Crystal record: BaAgAlH6 (F-43m)

BaAgAlH6 was derived from BaCuAlH6 (F-43m; itself a randomly generated crystal) by replacing Cu by Ag.

We optimised the atoms and lattice with plane-wave PBEsol in VASP, keeping the symmetry. For comparison we relaxed it with the machine-learned potential PET-MAD-S 1.6.

Computing times, on virtual CPUs of a shared Intel Xeon server
Method | k-points | One run
PBEsol (VASP) | 8×8×8 | 49 s on 1 CPU
PET-MAD-S 1.6 | n/a | under 1 s on 1 CPU
One run is the wall time to compute the 9-atom cell from scratch, at fixed geometry with those k-points, plus any analysis of its bands, orbitals and charges, which differs between methods.

The density of states is a broadened average over interpolated bands, and can be 20% or more from the value at the Fermi level itself.

Cubic, F-43m (No. 216), with a = 7.666 Å
H 24g (0.015, 1/4, 3/4)
Al 4d (1/4, 1/4, 3/4)
Ag 4c (1/4, 1/4, 1/4)
Ba 4b (0, 0, 1/2)

Property | PBEsol | PET-MAD-S 1.6
Formation energy (eV/atom) | −0.187 | −0.198
Volume per atom (Å³) | 12.51 | 13.04
Density of states at E_F (states/eV per atom) | 0.06 | n/a

It has no band gap in PBEsol, and the states at the Fermi level are mainly Ag d and H s.

At 0 K, PET-MAD-S 1.6 finds almost no stiffness against one strain.